Relaxed structures from a DFT study of these cases:
- a Si dangling bond (backed by three O) with added S near the interface of SiO2 on Si(001)
- a Si dangling bond (backed by three O) near the interface of SiO2 on Si(001)

They can include metastable forms and reference structures, such as a clean host or a free molecule. Learned potentials proposed many of the starting structures, and made any amorphous part.

A periodic cell (H5O86SSi166, charge +1), relaxed in r2SCAN:
258
Lattice="12.1738 0 0 0 12.1738 0 -0.3008 0.1299 29.8115" pbc="T T T"
O 0.973 8.32 0.019
O 5.977 6.065 0.112
Si 9.381 11.248 0.102
O 3.824 1.391 0.229
Si 2.47 8.946 0.388
Si 2.272 0.928 0.528
O 10.428 10.075 0.478
Si 4.485 5.548 0.626
Si 11.734 7.668 0.633
Si 7.131 10.569 0.617
Si 5.307 1.927 0.688
Si 11.914 3.912 0.725
Si 7.469 6.615 0.662
Si 9.563 3.279 0.889
O 9.904 0.287 1.028
Si 2.335 10.982 1.69
Si 3.529 7.34 1.831
Si 6.129 0.078 1.922
Si 7.211 8.591 1.927
Si 10.913 9.43 1.926
Si 1.12 2.439 1.951
Si 8.42 4.963 2.034
Si 12.112 5.862 2.001
Si 4.829 3.738 2.076
Si 9.673 1.388 2.217
Si 4.187 11.562 3.143
Si 5.336 8.011 3.238
Si 0.525 10.414 3.161
Si 2.928 3.138 3.314
Si 1.776 6.642 3.261
Si 9.045 9.09 3.329
Si 7.814 0.686 3.434
Si 6.652 4.284 3.412
Si 10.251 5.551 3.39
Si 11.589 1.786 3.452
Si 3.558 1.219 4.57
Si 5.997 6.179 4.649
Si 1.135 8.552 4.554
Si 4.762 9.806 4.634
Si 10.882 3.678 4.706
Si 2.369 4.914 4.731
Si 8.452 10.961 4.676
Si -0.039 12.11 4.726
Si 7.214 2.479 4.793
Si 9.656 7.343 4.765
Si 1.787 0.61 6.021
Si 5.339 1.839 6.027
Si 4.208 5.529 6.043
Si 11.527 7.973 6.022
Si 2.94 9.162 5.978
Si 6.602 10.372 6.014
Si 9.068 3.074 6.086
Si 0.526 4.309 6.055
Si 7.806 6.737 6.064
Si 10.268 11.561 6.05
Si 9.674 1.232 7.408
Si 1.148 2.454 7.376
Si 4.78 3.678 7.394
Si 8.431 4.905 7.421
Si -0.071 6.139 7.4
Si 3.573 7.356 7.385
Si 7.209 8.564 7.416
Si 10.886 9.76 7.424
Si 2.367 10.97 7.391
Si 5.993 12.2 7.387
Si 7.823 0.646 8.742
Si 2.961 3.079 8.749
Si 11.497 1.863 8.751
Si 6.605 4.278 8.767
Si 10.274 5.524 8.755
Si 1.759 6.729 8.752
Si 5.394 7.943 8.775
Si 9.045 9.152 8.776
Si 0.533 10.4 8.764
Si 4.176 11.582 8.757
Si -0.072 0.059 10.124
Si 3.566 1.251 10.108
Si 7.234 2.466 10.125
Si 10.899 3.697 10.116
Si 2.373 4.901 10.119
Si 5.989 6.099 10.141
Si 9.635 7.309 10.135
Si 1.128 8.552 10.095
Si 4.79 9.773 10.125
Si 8.438 11.006 10.106
Si 1.742 0.668 11.492
Si 5.394 1.856 11.459
Si 9.065 3.11 11.474
Si 0.571 4.283 11.482
Si 4.176 5.498 11.528
Si 7.82 6.685 11.521
Si 11.478 7.93 11.459
Si 2.947 9.143 11.453
Si 6.611 10.408 11.474
Si 10.253 11.641 11.463
Si 6 0.062 12.842
Si 9.677 1.309 12.836
Si -0.033 6.112 12.813
Si 7.187 8.557 12.794
Si 10.827 9.773 12.756
Si 2.333 10.968 12.775
Si 1.188 2.491 12.903
Si 4.81 3.647 12.865
Si 8.448 4.869 12.928
Si 3.535 7.35 12.857
Si 8.993 9.214 14.136
Si 0.483 10.331 14.094
Si 4.136 11.563 14.142
Si 7.826 0.765 14.183
Si 11.492 1.921 14.221
Si 10.365 5.518 14.208
Si 5.375 7.987 14.187
Si 3.052 3.023 14.299
Si 6.591 4.228 14.3
Si 1.739 6.701 14.269
Si 9.727 7.417 15.439
Si 8.362 11.076 15.449
Si -0.112 12.163 15.41
Si 5.977 6.165 15.497
Si 3.598 1.114 15.634
Si 2.514 4.901 15.617
Si 1.04 8.556 15.555
Si 4.767 9.795 15.556
Si 10.936 3.726 15.662
Si 7.149 2.4 15.787
Si 7.946 6.612 16.683
Si 10.276 11.461 16.74
Si 1.761 0.137 16.797
Si 2.814 9.372 16.848
Si 6.43 10.946 16.804
Si 8.903 3.571 16.923
Si 11.247 8.477 16.936
Si 5.525 1.058 17.04
Si 0.691 4.363 16.969
Si 4.315 5.582 17.039
O 8.31 5.089 17.14
O 10.733 9.977 17.257
O 2.313 10.853 17.294
O 0.396 5.837 17.594
H 4.801 4.336 17.703
H 10.033 0.177 17.904
O 7.835 7.652 17.922
O 1.208 0.857 18.132
O 3.047 8.405 18.143
O 1.042 3.423 18.246
O 6.887 10.178 18.185
O 11.335 7.863 18.434
O 9.256 3.133 18.454
Si 4.124 7.302 18.684
Si 7.007 8.696 18.843
Si 11.75 6.371 18.891
O 5.512 8.104 18.944
O 10.421 5.476 19.037
Si 1.565 2.121 19.063
O 3.177 2.201 19.227
Si 4.559 1.316 19.25
Si 9.684 4.171 19.645
O 4.24 11.993 19.789
O 3.725 6.652 20.112
O 5.593 2.105 20.214
O 0.508 6.376 20.182
O 7.804 8.823 20.229
O 8.391 4.679 20.435
O 0.769 2.002 20.457
O 10.744 3.418 20.557
S 1.525 10.672 20.598
O 6.056 5.746 20.826
O 10.575 0.863 21.129
O 7.997 1.483 21.063
O 8.678 11.152 21.131
Si 3.388 11.347 21.076
Si 11.527 2.179 21.21
Si 4.672 6.373 21.412
Si 6.548 2.027 21.521
Si 7.256 4.942 21.538
Si 9.094 0.444 21.644
H 1.848 8.77 21.576
Si 8.146 9.687 21.562
Si 0.634 6.902 21.714
O 4.35 10.199 21.718
O 1.88 7.869 21.985
O 6.724 3.523 22.112
O 11.385 7.594 22.056
O 3.354 0.382 22.179
O 5.05 7.722 22.201
O 4 5.249 22.358
O 6.803 9.74 22.44
O 9.299 9.034 22.457
O 0.815 5.579 22.633
Si 5.268 9.266 22.624
O 5.884 1.071 22.655
O 11.769 2.606 22.75
O 7.785 5.836 22.782
Si 4.344 1.125 23.197
O 3.922 2.681 23.181
O 9.988 4.565 23.212
Si 10.454 8.216 23.201
O 9.013 0.545 23.261
Si 3.894 4.222 23.602
Si 11.004 3.491 23.869
Si 8.977 5.652 23.858
O 9.76 7.042 24.091
Si 1.095 5.259 24.184
O 11.328 9.13 24.223
O 4.98 9.418 24.225
O 2.484 4.476 24.346
O 11.275 0.217 24.471
Si 9.832 0.93 24.588
O 4.248 0.435 24.672
O 5.07 4.493 24.696
O 10.086 2.515 24.772
O -0.075 4.285 24.756
O 1.129 6.636 25.018
O 1.691 11.988 24.953
O 4.813 7.032 25.158
O 8.418 5.119 25.273
Si 5.44 8.489 25.466
O 7.069 8.466 25.619
Si 0.215 12.143 25.598
Si 3.086 12.261 25.739
Si 11.196 9.362 25.826
O 9.035 0.44 25.887
Si 4.966 5.598 25.872
O 9.6 9.416 26.086
O -0.234 10.736 26.305
Si 1.121 7.354 26.459
O 2.269 8.497 26.495
O 0.31 1.302 26.565
O 11.872 8.119 26.642
Si 8.088 9.245 26.61
O 2.913 1.374 26.727
Si 7.769 5.055 26.736
O 3.306 10.99 26.716
O 3.708 5.226 26.8
O 6.301 5.721 26.77
O 7.463 10.726 26.836
O 4.827 8.957 26.9
O 7.486 3.525 27.171
Si 3.325 9.465 27.236
Si 8.275 12.079 27.178
Si 1.559 1.914 27.437
O 1.753 3.533 27.622
O 1.392 6.192 27.584
O 7.263 1.007 27.781
Si 2.48 4.99 27.804
O 8.748 5.838 27.778
O 8.198 8.456 28.021
Si 7.292 2.499 28.39
O 9.338 11.733 28.357
Si 8.749 7.131 28.779
O 3.013 9.381 28.836
O 1.277 1.207 28.881
H -0.147 4.285 29.134
O 5.899 2.618 29.238
H 6.032 10.48 29.195
O 3.142 5.146 29.291
O 10.274 7.396 29.338
O 8.559 2.778 29.355

A periodic cell (H5O86SSi166, charge -1), relaxed in r2SCAN:
258
Lattice="12.1738 0 0 0 12.1738 0 -0.3008 0.1299 29.8115" pbc="T T T"
O 0.974 8.324 0.011
O 5.978 6.067 0.107
Si 9.374 11.249 0.109
O 3.823 1.388 0.216
Si 2.471 8.95 0.399
Si 2.272 0.921 0.537
O 10.43 10.086 0.479
Si 4.487 5.548 0.638
Si 11.738 7.673 0.641
Si 7.128 10.565 0.627
Si 5.303 1.924 0.696
Si 11.918 3.91 0.732
Si 7.468 6.614 0.671
Si 9.57 3.282 0.895
O 9.891 0.299 1.021
Si 2.334 10.981 1.682
Si 3.528 7.341 1.823
Si 6.126 0.08 1.922
Si 1.126 2.433 1.947
Si 7.213 8.588 1.932
Si 10.917 9.433 1.926
Si 8.422 4.965 2.037
Si 12.113 5.866 1.991
Si 4.832 3.736 2.073
Si 9.673 1.394 2.222
Si 4.184 11.563 3.147
Si 5.333 8.011 3.241
Si 0.525 10.42 3.166
Si 2.927 3.141 3.317
Si 1.776 6.643 3.263
Si 9.047 9.095 3.332
Si 7.813 0.691 3.436
Si 6.652 4.286 3.414
Si 10.255 5.556 3.39
Si 11.593 1.785 3.451
Si 1.132 8.552 4.547
Si 3.553 1.222 4.565
Si 6 6.182 4.645
Si 4.76 9.806 4.631
Si 10.883 3.681 4.698
Si 2.373 4.919 4.726
Si 8.448 10.964 4.673
Si -0.04 12.112 4.726
Si 7.211 2.483 4.792
Si 9.659 7.346 4.763
Si 1.786 0.613 6.023
Si 5.337 1.839 6.026
Si 4.208 5.533 6.044
Si 11.528 7.975 6.024
Si 2.937 9.161 5.977
Si 6.601 10.373 6.016
Si 9.07 3.076 6.083
Si 0.528 4.31 6.051
Si 7.807 6.741 6.063
Si 10.267 11.561 6.051
Si 9.673 1.233 7.404
Si 1.147 2.459 7.374
Si 4.78 3.682 7.388
Si 8.433 4.907 7.417
Si -0.068 6.14 7.396
Si 3.572 7.359 7.384
Si 7.21 8.565 7.415
Si 10.883 9.76 7.424
Si 2.362 10.97 7.388
Si 5.989 12.2 7.385
Si 7.825 0.645 8.74
Si 2.959 3.085 8.748
Si 11.498 1.863 8.75
Si 6.603 4.28 8.764
Si 10.273 5.527 8.753
Si 1.757 6.732 8.754
Si 5.393 7.947 8.774
Si 9.046 9.151 8.779
Si 0.533 10.399 8.765
Si 4.176 11.579 8.757
Si -0.074 0.059 10.126
Si 3.563 1.253 10.101
Si 7.234 2.467 10.121
Si 10.899 3.699 10.114
Si 2.374 4.906 10.121
Si 5.989 6.102 10.14
Si 9.638 7.308 10.141
Si 1.125 8.554 10.101
Si 4.789 9.773 10.127
Si 8.436 11.005 10.108
Si 1.746 0.668 11.491
Si 5.393 1.856 11.457
Si 9.062 3.112 11.474
Si 0.567 4.287 11.482
Si 4.172 5.505 11.53
Si 7.816 6.686 11.519
Si 11.478 7.93 11.464
Si 2.95 9.144 11.453
Si 6.614 10.405 11.473
Si 10.256 11.637 11.466
Si 5.998 0.061 12.84
Si 9.675 1.31 12.835
Si -0.035 6.111 12.825
Si 7.189 8.556 12.801
Si 10.826 9.772 12.771
Si 2.333 10.968 12.778
Si 1.186 2.493 12.901
Si 4.811 3.65 12.862
Si 8.446 4.871 12.932
Si 3.532 7.356 12.868
Si 8.99 9.208 14.136
Si 0.493 10.327 14.09
Si 4.143 11.562 14.14
Si 7.826 0.764 14.182
Si 11.492 1.917 14.222
Si 10.354 5.523 14.205
Si 5.375 7.987 14.18
Si 3.05 3.025 14.294
Si 6.583 4.231 14.3
Si 1.734 6.709 14.268
Si -0.105 12.158 15.408
Si 5.976 6.17 15.505
Si 9.722 7.415 15.459
Si 8.365 11.078 15.451
Si 3.597 1.117 15.629
Si 2.507 4.901 15.616
Si 1.044 8.563 15.573
Si 4.77 9.792 15.561
Si 10.93 3.727 15.658
Si 7.146 2.4 15.786
Si 7.939 6.61 16.674
Si 10.282 11.453 16.73
Si 1.769 0.133 16.791
Si 2.823 9.373 16.834
Si 6.433 10.94 16.793
Si 8.898 3.573 16.918
Si 11.252 8.474 16.921
Si 5.522 1.052 17.038
Si 0.686 4.357 16.958
Si 4.307 5.578 17.03
O 8.306 5.087 17.154
O 10.722 9.97 17.262
O 2.336 10.86 17.284
O 0.399 5.828 17.596
H 4.799 4.335 17.698
H 10.042 0.178 17.889
O 7.832 7.643 17.929
O 1.211 0.85 18.129
O 3.051 8.398 18.129
O 1.034 3.416 18.24
O 6.885 10.172 18.183
O 11.337 7.861 18.427
O 9.259 3.134 18.452
Si 4.12 7.299 18.673
Si 7.002 8.69 18.836
Si 11.755 6.376 18.885
O 5.51 8.095 18.955
Si 1.564 2.116 19.054
O 10.429 5.477 19.052
Si 4.55 1.305 19.249
O 3.174 2.207 19.229
Si 9.683 4.172 19.64
O 4.226 11.995 19.795
O 3.723 6.649 20.108
O 5.586 2.106 20.212
O 0.514 6.379 20.18
O 7.795 8.825 20.23
O 0.763 2.004 20.449
O 8.391 4.681 20.437
O 10.729 3.411 20.566
S 1.525 10.612 20.623
O 6.059 5.758 20.832
O 10.568 0.858 21.132
O 7.994 1.487 21.066
O 8.661 11.153 21.143
Si 3.341 11.327 21.07
Si 11.524 2.172 21.203
Si 4.668 6.384 21.407
Si 6.54 2.027 21.515
Si 7.254 4.944 21.535
Si 9.088 0.444 21.646
H 1.847 8.791 21.58
Si 8.142 9.68 21.562
Si 0.649 6.907 21.707
O 4.379 10.236 21.733
O 1.884 7.877 21.991
O 6.719 3.525 22.107
O 11.39 7.577 22.063
O 3.348 0.393 22.165
O 5.037 7.73 22.204
O 4.006 5.253 22.358
O 9.311 9.033 22.444
O 6.816 9.714 22.465
O 0.825 5.576 22.626
Si 5.265 9.275 22.626
O 5.886 1.076 22.658
O 11.769 2.6 22.747
O 7.785 5.83 22.787
Si 4.337 1.119 23.18
O 3.927 2.682 23.184
O 9.992 4.566 23.217
Si 10.459 8.213 23.195
O 9.011 0.551 23.266
Si 3.902 4.223 23.597
Si 11.01 3.489 23.864
Si 8.978 5.652 23.86
O 9.756 7.045 24.09
Si 1.103 5.26 24.175
O 11.325 9.127 24.225
O 4.979 9.419 24.233
O 2.493 4.481 24.345
O 11.273 0.216 24.476
Si 9.834 0.933 24.59
O 4.246 0.433 24.663
O -0.065 4.282 24.749
O 5.077 4.495 24.694
O 10.094 2.517 24.774
O 1.131 6.635 25.016
O 1.689 11.982 24.953
O 4.813 7.031 25.16
O 8.422 5.12 25.278
Si 5.44 8.488 25.468
O 7.069 8.465 25.624
Si 0.217 12.139 25.599
Si 3.089 12.256 25.732
Si 11.196 9.357 25.826
O 9.038 0.445 25.891
Si 4.968 5.596 25.872
O 9.6 9.412 26.091
O -0.235 10.731 26.305
Si 1.125 7.349 26.459
O 2.272 8.492 26.496
O 0.314 1.298 26.566
O 11.875 8.114 26.64
Si 8.088 9.246 26.616
O 2.915 1.366 26.723
Si 7.773 5.059 26.743
O 3.312 10.983 26.706
O 3.711 5.219 26.798
O 6.303 5.724 26.768
O 7.464 10.729 26.829
O 4.827 8.951 26.905
O 7.487 3.531 27.178
Si 3.326 9.463 27.241
Si 8.275 12.083 27.182
Si 1.565 1.904 27.444
O 1.761 3.525 27.621
O 1.396 6.183 27.578
O 7.263 1.014 27.776
Si 2.486 4.984 27.81
O 8.749 5.849 27.779
O 8.194 8.46 28.027
Si 7.291 2.503 28.399
O 9.332 11.732 28.359
Si 8.749 7.138 28.792
O 3.011 9.385 28.835
O 1.28 1.195 28.881
H -0.154 4.284 29.136
O 5.898 2.617 29.24
H 6.038 10.478 29.198
O 3.149 5.144 29.289
O 10.275 7.407 29.337
O 8.563 2.781 29.356

A periodic cell (H5O86SSi166, net moment 1 μB), relaxed in r2SCAN:
258
Lattice="12.1738 0 0 0 12.1738 0 -0.3008 0.1299 29.8115" pbc="T T T"
O 0.974 8.322 0.013
O 5.979 6.067 0.108
Si 9.375 11.248 0.109
O 3.822 1.388 0.22
Si 2.47 8.946 0.399
Si 2.271 0.923 0.537
O 10.429 10.082 0.479
Si 4.488 5.548 0.636
Si 11.737 7.671 0.639
Si 7.128 10.566 0.626
Si 5.303 1.923 0.695
Si 11.917 3.909 0.731
Si 7.468 6.615 0.67
Si 9.568 3.28 0.893
O 9.895 0.295 1.023
Si 2.334 10.98 1.685
Si 3.528 7.339 1.827
Si 6.126 0.079 1.924
Si 7.212 8.588 1.932
Si 10.915 9.431 1.926
Si 1.124 2.435 1.95
Si 8.422 4.963 2.036
Si 12.112 5.864 1.994
Si 4.831 3.735 2.074
Si 9.672 1.392 2.221
Si 4.184 11.561 3.147
Si 5.334 8.01 3.242
Si 0.524 10.417 3.165
Si 2.928 3.14 3.317
Si 1.775 6.642 3.264
Si 9.047 9.093 3.332
Si 7.813 0.689 3.436
Si 6.652 4.284 3.413
Si 10.254 5.553 3.39
Si 11.591 1.785 3.453
Si 1.133 8.551 4.549
Si 3.554 1.22 4.567
Si 5.999 6.18 4.647
Si 4.76 9.806 4.633
Si 10.883 3.679 4.701
Si 2.372 4.917 4.728
Si 8.45 10.963 4.674
Si -0.04 12.111 4.726
Si 7.212 2.481 4.793
Si 9.658 7.345 4.764
Si 1.786 0.611 6.023
Si 5.338 1.838 6.026
Si 4.208 5.531 6.044
Si 11.528 7.974 6.023
Si 2.937 9.161 5.978
Si 6.601 10.372 6.016
Si 9.069 3.075 6.084
Si 0.527 4.309 6.053
Si 7.806 6.739 6.064
Si 10.268 11.56 6.051
Si 9.674 1.232 7.405
Si 1.148 2.457 7.375
Si 4.78 3.68 7.39
Si 8.432 4.906 7.418
Si -0.069 6.139 7.397
Si 3.572 7.358 7.384
Si 7.21 8.564 7.415
Si 10.884 9.759 7.423
Si 2.364 10.97 7.389
Si 5.991 12.199 7.385
Si 7.824 0.645 8.741
Si 2.96 3.083 8.748
Si 11.497 1.863 8.75
Si 6.604 4.278 8.765
Si 10.273 5.526 8.754
Si 1.758 6.73 8.753
Si 5.393 7.944 8.774
Si 9.046 9.151 8.777
Si 0.533 10.399 8.764
Si 4.176 11.58 8.756
Si -0.073 0.059 10.124
Si 3.565 1.252 10.102
Si 7.234 2.466 10.122
Si 10.899 3.698 10.114
Si 2.374 4.904 10.12
Si 5.989 6.1 10.14
Si 9.637 7.309 10.139
Si 1.126 8.553 10.098
Si 4.79 9.772 10.125
Si 8.438 11.004 10.107
Si 1.745 0.668 11.49
Si 5.393 1.855 11.457
Si 9.063 3.111 11.474
Si 0.569 4.285 11.481
Si 4.174 5.502 11.529
Si 7.817 6.685 11.519
Si 11.478 7.93 11.461
Si 2.949 9.143 11.451
Si 6.613 10.405 11.473
Si 10.256 11.637 11.464
Si 5.999 0.06 12.839
Si 9.677 1.309 12.834
Si -0.034 6.111 12.819
Si 7.188 8.556 12.798
Si 10.828 9.771 12.766
Si 2.334 10.967 12.775
Si 1.187 2.492 12.9
Si 4.81 3.648 12.862
Si 8.447 4.871 12.93
Si 3.533 7.354 12.862
Si 8.992 9.208 14.135
Si 0.491 10.328 14.091
Si 4.141 11.561 14.139
Si 7.827 0.762 14.18
Si 11.493 1.918 14.22
Si 10.359 5.521 14.205
Si 5.375 7.987 14.182
Si 3.05 3.024 14.296
Si 6.585 4.229 14.297
Si 1.736 6.706 14.266
Si 8.366 11.076 15.45
Si -0.107 12.159 15.408
Si 5.978 6.168 15.5
Si 9.724 7.415 15.451
Si 3.596 1.113 15.63
Si 2.509 4.902 15.615
Si 1.044 8.559 15.566
Si 4.769 9.793 15.561
Si 10.932 3.726 15.658
Si 7.15 2.401 15.782
Si 7.942 6.608 16.675
Si 10.28 11.456 16.733
Si 1.765 0.132 16.793
Si 2.82 9.373 16.839
Si 6.435 10.94 16.796
Si 8.901 3.572 16.917
Si 11.251 8.476 16.923
Si 5.526 1.053 17.029
Si 0.687 4.359 16.958
Si 4.307 5.585 17.03
O 8.307 5.086 17.151
O 10.731 9.974 17.265
O 2.319 10.853 17.306
O 0.397 5.829 17.597
H 4.795 4.347 17.711
H 10.04 0.177 17.894
O 7.833 7.644 17.924
O 1.214 0.848 18.137
O 1.042 3.418 18.239
O 3.05 8.418 18.152
O 6.886 10.175 18.187
O 11.343 7.866 18.43
O 9.26 3.132 18.451
Si 4.122 7.304 18.675
Si 7.007 8.691 18.837
Si 11.749 6.375 18.884
O 10.419 5.483 19.046
O 5.512 8.099 18.957
Si 1.566 2.12 19.055
Si 4.564 1.317 19.235
O 3.178 2.198 19.232
Si 9.683 4.173 19.637
O 4.243 11.995 19.793
O 3.723 6.653 20.109
O 5.593 2.099 20.213
O 0.505 6.378 20.182
O 7.806 8.821 20.227
O 8.391 4.673 20.438
O 0.77 2.003 20.453
O 10.739 3.42 20.558
S 1.521 10.693 20.606
O 6.057 5.743 20.826
O 10.578 0.864 21.131
O 7.998 1.48 21.068
O 8.684 11.15 21.132
Si 3.402 11.356 21.079
Si 11.528 2.183 21.205
Si 4.671 6.373 21.404
Si 6.547 2.025 21.519
Si 7.256 4.939 21.536
Si 9.098 0.442 21.645
H 1.849 8.764 21.572
Si 8.145 9.685 21.556
Si 0.627 6.9 21.711
O 4.341 10.192 21.719
O 1.873 7.869 21.988
O 6.721 3.52 22.112
O 11.38 7.596 22.057
O 3.353 0.379 22.191
O 5.05 7.719 22.2
O 3.999 5.249 22.354
O 6.799 9.746 22.431
O 9.291 9.032 22.461
O 0.809 5.581 22.635
Si 5.269 9.262 22.622
O 5.883 1.07 22.656
O 11.772 2.609 22.747
O 7.783 5.832 22.783
Si 4.346 1.127 23.203
O 3.923 2.682 23.183
O 9.987 4.564 23.214
Si 10.448 8.215 23.203
O 9.018 0.539 23.263
Si 3.894 4.225 23.599
Si 11.005 3.49 23.867
Si 8.974 5.649 23.861
O 9.757 7.039 24.092
Si 1.094 5.26 24.185
O 11.324 9.13 24.223
O 4.982 9.418 24.222
O 2.483 4.476 24.34
O 11.282 0.218 24.47
Si 9.837 0.927 24.59
O 4.25 0.436 24.678
O 5.07 4.497 24.693
O 10.089 2.512 24.769
O -0.076 4.284 24.756
O 1.13 6.637 25.02
O 1.694 11.986 24.955
O 4.812 7.034 25.154
O 8.415 5.117 25.276
Si 5.441 8.489 25.466
O 7.069 8.469 25.617
Si 0.219 12.143 25.601
Si 3.088 12.26 25.746
Si 11.195 9.361 25.828
O 9.044 0.435 25.889
Si 4.964 5.6 25.871
O 9.599 9.414 26.086
O -0.234 10.735 26.303
Si 1.123 7.353 26.463
O 2.271 8.496 26.494
O 0.314 1.302 26.566
O 11.873 8.118 26.64
Si 8.087 9.247 26.614
O 2.914 1.373 26.73
Si 7.768 5.059 26.743
O 3.309 10.986 26.716
O 3.703 5.226 26.793
O 6.299 5.727 26.766
O 7.463 10.729 26.828
O 4.827 8.956 26.899
O 7.48 3.531 27.177
Si 3.326 9.462 27.244
Si 8.276 12.081 27.181
Si 1.562 1.911 27.448
O 1.757 3.531 27.621
O 1.393 6.189 27.583
O 7.266 1.014 27.771
Si 2.484 4.989 27.811
O 8.747 5.848 27.776
O 8.193 8.458 28.022
Si 7.291 2.502 28.397
O 9.333 11.729 28.359
Si 8.749 7.136 28.79
O 3.014 9.378 28.838
O 1.276 1.201 28.884
H -0.152 4.283 29.136
O 5.898 2.613 29.239
H 6.035 10.479 29.198
O 3.15 5.146 29.288
O 10.275 7.405 29.335
O 8.562 2.781 29.354
